Relaxed structures: CoAl2S4

In CoAl2S4, one Al atom in 8 was replaced by Ge or Hg. All runs used one cell of 28 atoms, in which the atoms and the lattice relaxed.

CoAl2S4 (I41/amd), spin-polarized, not the ground state, relaxed in r2SCAN (our DFT code):
{"group": "I4_1/amd", "origin": 2, "cell": {"a": 7.05, "c": 9.965}, "sites": [["Al", "8c", 0, 0, 0], ["Co", "4b", 0, 0.25, 0.375], ["S", "16h", 0, 0.0165, 0.7582]]}

CoAl2S4 (I41/amd), spin-polarized, not the ground state, relaxed in PBEsol (our DFT code):
{"group": "I4_1/amd", "origin": 2, "cell": {"a": 6.968, "c": 9.864}, "sites": [["Al", "8c", 0, 0, 0], ["Co", "4b", 0, 0.25, 0.375], ["S", "16h", 0, 0.0126, 0.7565]]}

CoAl2S4 (I41/amd), spin-polarized, not the ground state, relaxed in GAM (VASP):
{"group": "I4_1/amd", "origin": 2, "cell": {"a": 7.078, "c": 10.008}, "sites": [["Al", "8c", 0, 0, 0], ["Co", "4b", 0, 0.25, 0.375], ["S", "16h", 0, 0.018, 0.759]]}

CoAl2S4 (I41/amd), spin-polarized, not the ground state, relaxed in r2SCAN+rVV10 (our DFT code):
{"group": "I4_1/amd", "origin": 2, "cell": {"a": 7.03, "c": 9.936}, "sites": [["Al", "8c", 0, 0, 0], ["Co", "4b", 0, 0.25, 0.375], ["S", "16h", 0, 0.0161, 0.758]]}

Ge substituting for Al in CoAl2S4 (I41/amd), 1 in 8, spin-polarized, not the ground state, relaxed in r2SCAN (our DFT code):
{"group": "P2/m", "cell": {"a": 7.067, "b": 7.043, "c": 9.978, "beta": 90.3}, "sites": [["Al", "1b", 0, 0.5, 0], ["Al", "1e", 0.5, 0.5, 0], ["Al", "1g", 0.5, 0, 0.5], ["Al", "4o", 0.2525, 0.2518, 0.2482], ["Co", "2m", 0.2514, 0, 0.8738], ["Co", "2n", 0.2449, 0.5, 0.6266], ["Ge", "1c", 0, 0, 0.5], ["S", "2m", 0.0176, 0, 0.2537], ["S", "2m", 0.4831, 0, 0.2588], ["S", "2n", 0.019, 0.5, 0.2411], ["S", "2n", 0.4856, 0.5, 0.242], ["S", "4o", 0.25, 0.2661, 0.0075], ["S", "4o", 0.2546, 0.2382, 0.4914]]}

Ge substituting for Al in CoAl2S4 (I41/amd), 1 in 8, spin-polarized, not the ground state, relaxed in PBEsol (our DFT code):
{"group": "P2/m", "cell": {"a": 6.985, "b": 6.956, "c": 9.855, "beta": 90.28}, "sites": [["Al", "1b", 0, 0.5, 0], ["Al", "1e", 0.5, 0.5, 0], ["Al", "1g", 0.5, 0, 0.5], ["Al", "4o", 0.2522, 0.2515, 0.2481], ["Co", "2m", 0.2511, 0, 0.8732], ["Co", "2n", 0.2456, 0.5, 0.626], ["Ge", "1c", 0, 0, 0.5], ["S", "2m", 0.0134, 0, 0.2532], ["S", "2m", 0.4863, 0, 0.2574], ["S", "2n", 0.0154, 0.5, 0.2433], ["S", "2n", 0.4892, 0.5, 0.2446], ["S", "4o", 0.2497, 0.2623, 0.0057], ["S", "4o", 0.253, 0.2412, 0.4936]]}

Ge substituting for Al in CoAl2S4 (I41/amd), 1 in 8, spin-polarized, not the ground state, relaxed in GAM (VASP):
{"group": "P2/m", "cell": {"a": 7.101, "b": 7.075, "c": 10.023, "beta": 90.28}, "sites": [["Al", "1b", 0, 0.5, 0], ["Al", "1e", 0.5, 0.5, 0], ["Al", "1g", 0.5, 0, 0.5], ["Al", "4o", 0.2532, 0.2523, 0.2459], ["Co", "2m", 0.2511, 0, 0.8736], ["Co", "2n", 0.2458, 0.5, 0.6261], ["Ge", "1c", 0, 0, 0.5], ["S", "2m", 0.0186, 0, 0.2554], ["S", "2m", 0.4811, 0, 0.2599], ["S", "2n", 0.021, 0.5, 0.2403], ["S", "2n", 0.484, 0.5, 0.2413], ["S", "4o", 0.25, 0.2678, 0.0079], ["S", "4o", 0.2531, 0.2359, 0.4907]]}

Ge substituting for Al in CoAl2S4 (I41/amd), 1 in 8, spin-polarized, not the ground state, relaxed in r2SCAN+rVV10 (our DFT code):
{"group": "P2/m", "cell": {"a": 7.046, "b": 7.017, "c": 9.942, "beta": 90.3}, "sites": [["Al", "1b", 0, 0.5, 0], ["Al", "1e", 0.5, 0.5, 0], ["Al", "1g", 0.5, 0, 0.5], ["Al", "4o", 0.2525, 0.2519, 0.2482], ["Co", "2m", 0.2514, 0, 0.8734], ["Co", "2n", 0.2445, 0.5, 0.6269], ["Ge", "1c", 0, 0, 0.5], ["S", "2m", 0.0171, 0, 0.254], ["S", "2m", 0.4833, 0, 0.2586], ["S", "2n", 0.0188, 0.5, 0.2413], ["S", "2n", 0.4858, 0.5, 0.2424], ["S", "4o", 0.2499, 0.2656, 0.0072], ["S", "4o", 0.254, 0.2384, 0.4916]]}

Hg substituting for Al in CoAl2S4 (I41/amd), 1 in 8, spin-polarized, not the ground state, relaxed in r2SCAN (our DFT code):
{"group": "P2/m", "cell": {"a": 7.114, "b": 7.091, "c": 10.027, "beta": 90.55}, "sites": [["Al", "1b", 0, 0.5, 0], ["Al", "1e", 0.5, 0.5, 0], ["Al", "1g", 0.5, 0, 0.5], ["Al", "4o", 0.2547, 0.252, 0.2467], ["Co", "2m", 0.2491, 0, 0.8768], ["Co", "2n", 0.2498, 0.5, 0.6265], ["Hg", "1c", 0, 0, 0.5], ["S", "2m", 0.0267, 0, 0.2397], ["S", "2m", 0.4861, 0, 0.2571], ["S", "2n", 0.0183, 0.5, 0.2417], ["S", "2n", 0.4865, 0.5, 0.2377], ["S", "4o", 0.2507, 0.2687, 0.0066], ["S", "4o", 0.2707, 0.2472, 0.4877]]}

Hg substituting for Al in CoAl2S4 (I41/amd), 1 in 8, spin-polarized, not the ground state, relaxed in PBEsol (our DFT code):
{"group": "P2/m", "cell": {"a": 7.014, "b": 6.985, "c": 9.914, "beta": 90.51}, "sites": [["Al", "1b", 0, 0.5, 0], ["Al", "1e", 0.5, 0.5, 0], ["Al", "1g", 0.5, 0, 0.5], ["Al", "4o", 0.2534, 0.2526, 0.247], ["Co", "2m", 0.2511, 0, 0.8748], ["Co", "2n", 0.2481, 0.5, 0.626], ["Hg", "1c", 0, 0, 0.5], ["S", "2m", 0.02, 0, 0.2392], ["S", "2m", 0.4878, 0, 0.2564], ["S", "2n", 0.0136, 0.5, 0.2427], ["S", "2n", 0.491, 0.5, 0.2408], ["S", "4o", 0.2503, 0.2636, 0.0049], ["S", "4o", 0.2695, 0.2525, 0.4903]]}

Hg substituting for Al in CoAl2S4 (I41/amd), 1 in 8, spin-polarized, not the ground state, relaxed in GAM (VASP):
{"group": "P2/m", "cell": {"a": 7.167, "b": 7.118, "c": 10.127, "beta": 90.86}, "sites": [["Al", "1b", 0, 0.5, 0], ["Al", "1e", 0.5, 0.5, 0], ["Al", "1g", 0.5, 0, 0.5], ["Al", "4o", 0.2538, 0.2521, 0.2449], ["Co", "2m", 0.2487, 0, 0.8768], ["Co", "2n", 0.2519, 0.5, 0.6246], ["Hg", "1c", 0, 0, 0.5], ["S", "2m", 0.0299, 0, 0.2342], ["S", "2m", 0.485, 0, 0.2587], ["S", "2n", 0.0196, 0.5, 0.2402], ["S", "2n", 0.4851, 0.5, 0.2367], ["S", "4o", 0.2519, 0.2706, 0.0072], ["S", "4o", 0.2724, 0.2485, 0.486]]}

Hg substituting for Al in CoAl2S4 (I41/amd), 1 in 8, spin-polarized, not the ground state, relaxed in r2SCAN+rVV10 (our DFT code):
{"group": "P2/m", "cell": {"a": 7.09, "b": 7.065, "c": 10.006, "beta": 90.56}, "sites": [["Al", "1b", 0, 0.5, 0], ["Al", "1e", 0.5, 0.5, 0], ["Al", "1g", 0.5, 0, 0.5], ["Al", "4o", 0.2545, 0.252, 0.2468], ["Co", "2m", 0.2497, 0, 0.8764], ["Co", "2n", 0.2494, 0.5, 0.6266], ["Hg", "1c", 0, 0, 0.5], ["S", "2m", 0.0261, 0, 0.2397], ["S", "2m", 0.4864, 0, 0.2573], ["S", "2n", 0.0178, 0.5, 0.2417], ["S", "2n", 0.4871, 0.5, 0.2379], ["S", "4o", 0.2508, 0.2681, 0.0065], ["S", "4o", 0.2703, 0.2477, 0.4879]]}
